Relaxed crystal structures

Ba6P3O (Cmc21), relaxed in r2SCAN+rVV10:
{"group": "Cmc2_1", "cell": {"a": 12.426, "b": 15.492, "c": 7.507}, "sites": [["Ba", "4a", 0, 0.0365, 0], ["Ba", "4a", 0, 0.212, 0.4844], ["Ba", "8b", 0.1515, 0.2607, 0.9964], ["Ba", "8b", 0.1534, 0.4837, 0.4661], ["P", "4a", 0, 0.3796, 0.7447], ["P", "8b", 0.1817, 0.1051, 0.6967], ["O", "4a", 0, 0.1787, 0.1475]]}

Ba7Tl3O2 (Cmmm), relaxed in r2SCAN+rVV10:
{"group": "Cmmm", "cell": {"a": 5.405, "b": 26.278, "c": 5.495}, "sites": [["Ba", "2a", 0, 0, 0], ["Ba", "4i", 0, 0.2057, 0], ["Ba", "4i", 0, 0.4011, 0], ["Ba", "4j", 0, 0.1069, 0.5], ["Tl", "2c", 0.5, 0, 0.5], ["Tl", "4j", 0, 0.2951, 0.5], ["O", "4i", 0, 0.1043, 0]]}
